Relaxed crystal structures

BaMg6Hg2 (P4/mmm), relaxed in r2SCAN:
{"group": "P4/mmm", "cell": {"a": 4.687, "c": 10.59}, "sites": [["Ba", "1a", 0, 0, 0], ["Mg", "1b", 0, 0, 0.5], ["Mg", "1d", 0.5, 0.5, 0.5], ["Mg", "4i", 0, 0.5, 0.3006], ["Hg", "2h", 0.5, 0.5, 0.1439]]}

HfCu6Si2 (P4/mmm), relaxed in r2SCAN:
{"group": "P4/mmm", "cell": {"a": 3.692, "c": 8.53}, "sites": [["Hf", "1a", 0, 0, 0], ["Cu", "1b", 0, 0, 0.5], ["Cu", "1d", 0.5, 0.5, 0.5], ["Cu", "4i", 0, 0.5, 0.296], ["Si", "2h", 0.5, 0.5, 0.134]]}

ThCu6Si2 (P4/mmm), relaxed in r2SCAN:
{"group": "P4/mmm", "cell": {"a": 4.097, "c": 7.68}, "sites": [["Th", "1a", 0, 0, 0], ["Cu", "1b", 0, 0, 0.5], ["Cu", "1d", 0.5, 0.5, 0.5], ["Cu", "4i", 0, 0.5, 0.3146], ["Si", "2h", 0.5, 0.5, 0.1584]]}

YAg6Si2 (P4/mmm), relaxed in r2SCAN:
{"group": "P4/mmm", "cell": {"a": 4.131, "c": 9.448}, "sites": [["Y", "1a", 0, 0, 0], ["Ag", "1b", 0, 0, 0.5], ["Ag", "1d", 0.5, 0.5, 0.5], ["Ag", "4i", 0, 0.5, 0.2811], ["Si", "2h", 0.5, 0.5, 0.1206]]}

HfCu6Si2 (P4/mmm), relaxed in r2SCANh:
{"group": "P4/mmm", "cell": {"a": 3.686, "c": 8.564}, "sites": [["Hf", "1a", 0, 0, 0], ["Cu", "1b", 0, 0, 0.5], ["Cu", "1d", 0.5, 0.5, 0.5], ["Cu", "4i", 0, 0.5, 0.295], ["Si", "2h", 0.5, 0.5, 0.1334]]}
